Relaxed structures from a DFT study of gaseous Rh(CO)2; name: dicarbonylrhodium

They can include metastable forms and fragments. An ion may have rearranged or come apart. Learned potentials proposed many of the starting structures.

The neutral form of Rh(CO)2 (2 C, 2 O and 1 Rh atoms, doublet), relaxed in ωB97X-D3(BJ):
5
pbc="F F F"
Rh -0.949 -0.71 -0.571
C 0.222 0.556 -1.308
O 1.004 1.341 -1.577
C -0.377 -0.671 1.215
O 0.099 -0.516 2.24

The cation of Rh(CO)2 (2 C, 2 O and 1 Rh atoms, charge +1, singlet), relaxed in ωB97X-D3(BJ):
5
pbc="F F F"
Rh -1.083 -0.728 -0.524
C 0.172 0.48 -1.164
O 0.925 1.209 -1.565
C -0.253 -0.534 1.125
O 0.239 -0.427 2.128

The anion of Rh(CO)2 (2 C, 2 O and 1 Rh atoms, charge -1, singlet), relaxed in ωB97X-D3(BJ):
5
pbc="F F F"
Rh 0.107 -0.993 0.191
C 1.01 -0.292 -1.239
O 1.429 0.444 -2.043
C -0.975 -0.017 1.299
O -1.57 0.858 1.793
